Relaxed surfaces of YAuGe (P63mc)

Miller indices refer to the conventional cell with roughly a = 4.4 Å, c = 7.4 Å. A slab's termination, or an adsorbate's site, needn't be the most stable one. Unless it was free, the lattice is the bulk crystal's, which may come from another functional.

A (10-12) slab (6 Au, 6 Ge and 6 Y atoms), relaxed in RPBE with the first 6 atoms held:
18
Lattice="4.5038 0 0 0 10.7857 0 0 0 22.0081" pbc="T T F"
Au 0 10.683 10.344
Ge 2.252 5.694 10.767
Y 2.252 2.308 10.985
Y 0 7.7 10.985
Au 0 4.349 11.241
Ge 2.252 10.146 11.665
Au 2.252 3.124 8.009
Ge 0 8.568 8.018
Y 2.252 10.477 8.3
Y 0 5.155 8.403
Au 2.252 7.362 8.685
Ge 0 2.055 8.756
Au 2.252 8.225 13.406
Y 0 10.51 13.549
Ge 0 3.048 13.7
Y 2.252 5.133 13.676
Au 2.252 1.821 13.845
Ge 0 7.189 14.09

A (10-12) slab (6 Au, 6 Ge and 6 Y atoms), relaxed in RPBE with the first 10 atoms held:
18
Lattice="4.5038 0 0 0 10.7857 0 0 0 22.0081" pbc="T T F"
Au 2.252 3.124 6.759
Ge 0 8.568 6.768
Y 2.252 10.477 7.05
Y 0 5.155 7.153
Au 2.252 7.362 7.435
Ge 0 2.055 7.506
Au 0 10.683 9.094
Ge 2.252 5.694 9.517
Y 2.252 2.308 9.735
Y 0 7.7 9.735
Au 0 4.379 10.136
Ge 2.252 10.118 10.309
Au 2.252 8.262 12.134
Y 0 10.527 12.241
Y 2.252 5.171 12.45
Ge 0 3.052 12.529
Au 2.252 1.842 12.608
Ge 0 7.229 12.842

A (10-12) slab with H added as an adsorbate (12 Au, 12 Ge, 1 H and 12 Y atoms), relaxed in RPBE with the first 20 atoms held:
37
Lattice="9.0075 0 0 0 10.7857 0 0 0 22.0081" pbc="T T F"
Au 2.252 3.124 6.759
Au 6.756 3.124 6.759
Ge 0 8.568 6.768
Ge 4.504 8.568 6.768
Y 2.252 10.477 7.05
Y 6.756 10.477 7.05
Y 0 5.155 7.153
Y 4.504 5.155 7.153
Au 2.252 7.362 7.435
Au 6.756 7.362 7.435
Ge 0 2.055 7.506
Ge 4.504 2.055 7.506
Au 0 10.683 9.094
Au 4.504 10.683 9.094
Ge 2.252 5.694 9.517
Ge 6.756 5.694 9.517
Y 2.252 2.308 9.735
Y 6.756 2.308 9.735
Y 0 7.7 9.735
Y 4.504 7.7 9.735
Au 0.002 4.384 10.121
Au 4.502 4.385 10.121
Ge 2.252 10.087 10.238
Ge 6.756 10.182 10.467
Au 2.252 8.05 11.953
Au 6.755 8.228 12.145
Y 0.235 10.471 12.322
Y 4.269 10.471 12.321
Y 2.251 5.026 12.446
Au 6.755 1.575 12.475
Ge 4.566 2.994 12.459
Ge 8.945 2.993 12.459
Y 6.756 5.089 12.46
Au 2.252 1.936 12.843
Ge 4.52 7.155 12.835
Ge 8.991 7.156 12.835
H 2.252 0.226 13.507

A (10-12) slab with H added as an adsorbate (12 Au, 12 Ge, 1 H and 12 Y atoms), relaxed in RPBE with the first 20 atoms held:
37
Lattice="9.0075 0 0 0 10.7857 0 0 0 22.0081" pbc="T T F"
Au 2.252 3.124 6.759
Au 6.756 3.124 6.759
Ge 0 8.568 6.768
Ge 4.504 8.568 6.768
Y 2.252 10.477 7.05
Y 6.756 10.477 7.05
Y 0 5.155 7.153
Y 4.504 5.155 7.153
Au 2.252 7.362 7.435
Au 6.756 7.362 7.435
Ge 0 2.055 7.506
Ge 4.504 2.055 7.506
Au 0 10.683 9.094
Au 4.504 10.683 9.094
Ge 2.252 5.694 9.517
Ge 6.756 5.694 9.517
Y 2.252 2.308 9.735
Y 6.756 2.308 9.735
Y 0 7.7 9.735
Y 4.504 7.7 9.735
Au 0 4.336 10.1
Au 4.504 4.414 10.208
Ge 2.264 10.17 10.37
Ge 6.744 10.169 10.37
Au 2.264 8.038 11.859
Au 6.743 8.037 11.859
Y 0 10.384 12.287
Y 4.504 10.352 12.355
Ge 0 2.919 12.508
Y 2.1 5.076 12.491
Y 6.907 5.076 12.491
Au 2.289 1.729 12.556
Au 6.719 1.73 12.556
Ge 4.504 3.054 12.565
Ge 0 7.283 12.959
Ge 4.504 7.254 13.058
H 4.504 8.646 13.976

A (10-12) slab with H added as an adsorbate (12 Au, 12 Ge, 1 H and 12 Y atoms), relaxed in RPBE with the first 20 atoms held:
37
Lattice="9.0075 0 0 0 10.7857 0 0 0 22.0081" pbc="T T F"
Au 2.252 3.124 6.759
Au 6.756 3.124 6.759
Ge 0 8.568 6.768
Ge 4.504 8.568 6.768
Y 2.252 10.477 7.05
Y 6.756 10.477 7.05
Y 0 5.155 7.153
Y 4.504 5.155 7.153
Au 2.252 7.362 7.435
Au 6.756 7.362 7.435
Ge 0 2.055 7.506
Ge 4.504 2.055 7.506
Au 0 10.683 9.094
Au 4.504 10.683 9.094
Ge 2.252 5.694 9.517
Ge 6.756 5.694 9.517
Y 2.252 2.308 9.735
Y 6.756 2.308 9.735
Y 0 7.7 9.735
Y 4.504 7.7 9.735
Au 0 4.387 10.103
Au 4.504 4.368 10.16
Ge 2.248 10.155 10.339
Ge 6.759 10.157 10.342
Au 2.25 8.218 12.084
Au 6.758 8.219 12.086
Ge 9.006 2.807 12.262
Y 0.002 10.398 12.3
Y 4.501 10.425 12.293
Y 2.287 5.176 12.43
Y 6.723 5.176 12.43
Au 6.696 1.746 12.593
Au 2.309 1.753 12.597
Ge 4.505 3.056 12.61
Ge 0 7.194 12.872
Ge 4.504 7.214 12.872
H 9.002 4.089 13.302

A (10-12) slab with CH3 added as an adsorbate (12 Au, 1 C, 12 Ge, 3 H and 12 Y atoms), relaxed in RPBE with the first 20 atoms held:
40
Lattice="9.0075 0 0 0 10.7857 0 0 0 22.0081" pbc="T T F"
Au 2.252 3.124 6.759
Au 6.756 3.124 6.759
Ge 0 8.568 6.768
Ge 4.504 8.568 6.768
Y 2.252 10.477 7.05
Y 6.756 10.477 7.05
Y 0 5.155 7.153
Y 4.504 5.155 7.153
Au 2.252 7.362 7.435
Au 6.756 7.362 7.435
Ge 0 2.055 7.506
Ge 4.504 2.055 7.506
Au 0 10.683 9.094
Au 4.504 10.683 9.094
Ge 2.252 5.694 9.517
Ge 6.756 5.694 9.517
Y 2.252 2.308 9.735
Y 6.756 2.308 9.735
Y 0 7.7 9.735
Y 4.504 7.7 9.735
Au 4.504 4.338 10.103
Au 0 4.402 10.177
Ge 2.235 10.169 10.365
Ge 6.773 10.169 10.365
Au 2.235 8.05 11.869
Au 6.773 8.05 11.869
Y 4.504 10.409 12.265
Y 0 10.353 12.379
Ge 4.504 2.93 12.517
Ge 0 3.046 12.543
Y 2.381 5.085 12.478
Y 6.626 5.085 12.478
Au 2.219 1.735 12.567
Au 6.789 1.735 12.567
Ge 4.504 7.291 12.959
Ge 0 7.27 13.064
C 0 8.795 14.575
H 0.913 9.421 14.633
H 8.094 9.421 14.633
H 0 8.217 15.508

A (10-12) slab with CH3 added as an adsorbate (12 Au, 1 C, 12 Ge, 3 H and 12 Y atoms), relaxed in RPBE with the first 20 atoms held:
40
Lattice="9.0075 0 0 0 10.7857 0 0 0 22.0081" pbc="T T F"
Ge 0 7.189 6.668
Ge 4.504 7.189 6.668
Au 2.252 1.821 6.913
Au 6.756 1.821 6.913
Ge 0 3.048 7.058
Ge 4.504 3.048 7.058
Y 2.252 5.133 7.082
Y 6.756 5.133 7.082
Y 0 10.51 7.209
Y 4.504 10.51 7.209
Au 2.252 8.225 7.353
Au 6.756 8.225 7.353
Ge 2.252 10.146 9.094
Ge 6.756 10.146 9.094
Au 0 4.349 9.517
Au 4.504 4.349 9.517
Y 2.252 2.308 9.773
Y 6.756 2.308 9.773
Y 0 7.7 9.773
Y 4.504 7.7 9.773
Ge 2.248 5.573 10.192
Ge 6.769 5.592 10.197
Au 9 10.673 10.4
Au 4.515 10.659 10.482
Ge 4.456 2.123 11.928
Ge 0.071 1.982 12.025
Au 2.283 7.393 12.08
Au 6.774 7.316 12.165
Y 0.103 5.04 12.436
Y 4.521 5.132 12.368
Y 6.8 10.433 12.466
Y 2.225 10.471 12.48
Ge 0.016 8.528 12.744
Au 6.775 2.907 12.753
Ge 4.522 8.568 12.756
Au 2.341 3.023 13.046
C 1.423 4.362 14.592
H 1.574 5.46 14.561
H 0.346 4.139 14.772
H 1.93 4.027 15.506
